Relaxed structures: TaMo15

In TaMo15, one Mo atom in 30 (site 2 of 4) was replaced by Nb, W or Pb. All runs used one cell of 32 atoms, in which the atoms and the lattice relaxed.

Nb substituting for Mo (site 2 of 4) in TaMo15 (Pm-3m), 1 in 30, relaxed in r2SCAN:
{"group": "I4/mmm", "cell": {"a": 8.945, "c": 12.656}, "sites": [["Mo", "2a", 0, 0, 0], ["Mo", "4d", 0, 0.5, 0.25], ["Mo", "4e", 0, 0, 0.2494], ["Mo", "8f", 0.25, 0.25, 0.25], ["Mo", "8h", 0.2494, 0.2494, 0], ["Mo", "16n", 0, 0.248, 0.1254], ["Mo", "16n", 0, 0.2504, 0.3733], ["Nb", "2b", 0, 0, 0.5], ["Ta", "4c", 0, 0.5, 0]]}

Nb substituting for Mo (site 2 of 4) in TaMo15 (Pm-3m), 1 in 30, relaxed in PBEsol:
{"group": "I4/mmm", "cell": {"a": 8.885, "c": 12.57}, "sites": [["Mo", "2a", 0, 0, 0], ["Mo", "4d", 0, 0.5, 0.25], ["Mo", "4e", 0, 0, 0.2494], ["Mo", "8f", 0.25, 0.25, 0.25], ["Mo", "8h", 0.2494, 0.2494, 0], ["Mo", "16n", 0, 0.2481, 0.1253], ["Mo", "16n", 0, 0.2503, 0.3734], ["Nb", "2b", 0, 0, 0.5], ["Ta", "4c", 0, 0.5, 0]]}

Nb substituting for Mo (site 2 of 4) in TaMo15 (Pm-3m), 1 in 30, relaxed in HSE06:
{"group": "I4/mmm", "cell": {"a": 8.903, "c": 12.597}, "sites": [["Mo", "2a", 0, 0, 0], ["Mo", "4d", 0, 0.5, 0.25], ["Mo", "4e", 0, 0, 0.2493], ["Mo", "8f", 0.25, 0.25, 0.25], ["Mo", "8h", 0.2493, 0.2493, 0], ["Mo", "16n", 0, 0.2476, 0.1254], ["Mo", "16n", 0, 0.2503, 0.373], ["Nb", "2b", 0, 0, 0.5], ["Ta", "4c", 0, 0.5, 0]]}

W substituting for Mo (site 2 of 4) in TaMo15 (Pm-3m), 1 in 30, relaxed in r2SCAN:
{"group": "I4/mmm", "cell": {"a": 8.936, "c": 12.638}, "sites": [["Mo", "2a", 0, 0, 0], ["Mo", "4d", 0, 0.5, 0.25], ["Mo", "4e", 0, 0, 0.2501], ["Mo", "8f", 0.25, 0.25, 0.25], ["Mo", "8h", 0.2499, 0.2499, 0.5], ["Mo", "16n", 0, 0.2485, 0.1257], ["Mo", "16n", 0, 0.2488, 0.3742], ["Ta", "4c", 0, 0.5, 0], ["W", "2b", 0, 0, 0.5]]}

W substituting for Mo (site 2 of 4) in TaMo15 (Pm-3m), 1 in 30, relaxed in PBEsol:
{"group": "I4/mmm", "cell": {"a": 8.878, "c": 12.555}, "sites": [["Mo", "2a", 0, 0, 0], ["Mo", "4d", 0, 0.5, 0.25], ["Mo", "4e", 0, 0, 0.25], ["Mo", "8f", 0.25, 0.25, 0.25], ["Mo", "8h", 0.25, 0.25, 0.5], ["Mo", "16n", 0, 0.2486, 0.1256], ["Mo", "16n", 0, 0.2489, 0.3742], ["Ta", "4c", 0, 0.5, 0], ["W", "2b", 0, 0, 0.5]]}

W substituting for Mo (site 2 of 4) in TaMo15 (Pm-3m), 1 in 30, relaxed in HSE06:
{"group": "I4/mmm", "cell": {"a": 8.896, "c": 12.581}, "sites": [["Mo", "2a", 0, 0, 0], ["Mo", "4d", 0, 0.5, 0.25], ["Mo", "4e", 0, 0, 0.25], ["Mo", "8f", 0.25, 0.25, 0.25], ["Mo", "8h", 0.2499, 0.2499, 0.5], ["Mo", "16n", 0, 0.2482, 0.1258], ["Mo", "16n", 0, 0.2487, 0.3739], ["Ta", "4c", 0, 0.5, 0], ["W", "2b", 0, 0, 0.5]]}

Pb substituting for Mo (site 2 of 4) in TaMo15 (Pm-3m), 1 in 30, relaxed in r2SCAN:
{"group": "I4/mmm", "cell": {"a": 8.966, "c": 12.712}, "sites": [["Mo", "2a", 0, 0, 0], ["Mo", "4d", 0, 0.5, 0.25], ["Mo", "4e", 0, 0, 0.2488], ["Mo", "8f", 0.25, 0.25, 0.25], ["Mo", "8h", 0.2495, 0.2495, 0], ["Mo", "16n", 0, 0.247, 0.1245], ["Mo", "16n", 0, 0.2569, 0.3695], ["Pb", "2b", 0, 0, 0.5], ["Ta", "4c", 0, 0.5, 0]]}

Pb substituting for Mo (site 2 of 4) in TaMo15 (Pm-3m), 1 in 30, relaxed in PBEsol:
{"group": "I4/mmm", "cell": {"a": 8.906, "c": 12.627}, "sites": [["Mo", "2a", 0, 0, 0], ["Mo", "4d", 0, 0.5, 0.25], ["Mo", "4e", 0, 0, 0.2486], ["Mo", "8f", 0.25, 0.25, 0.25], ["Mo", "8h", 0.2492, 0.2492, 0], ["Mo", "16n", 0, 0.2473, 0.1245], ["Mo", "16n", 0, 0.2569, 0.3696], ["Pb", "2b", 0, 0, 0.5], ["Ta", "4c", 0, 0.5, 0]]}

Pb substituting for Mo (site 2 of 4) in TaMo15 (Pm-3m), 1 in 30, relaxed in HSE06:
{"group": "I4/mmm", "cell": {"a": 8.924, "c": 12.652}, "sites": [["Mo", "2a", 0, 0, 0], ["Mo", "4d", 0, 0.5, 0.25], ["Mo", "4e", 0, 0, 0.2489], ["Mo", "8f", 0.25, 0.25, 0.25], ["Mo", "8h", 0.2497, 0.2497, 0], ["Mo", "16n", 0, 0.2465, 0.1245], ["Mo", "16n", 0, 0.2568, 0.3692], ["Pb", "2b", 0, 0, 0.5], ["Ta", "4c", 0, 0.5, 0]]}
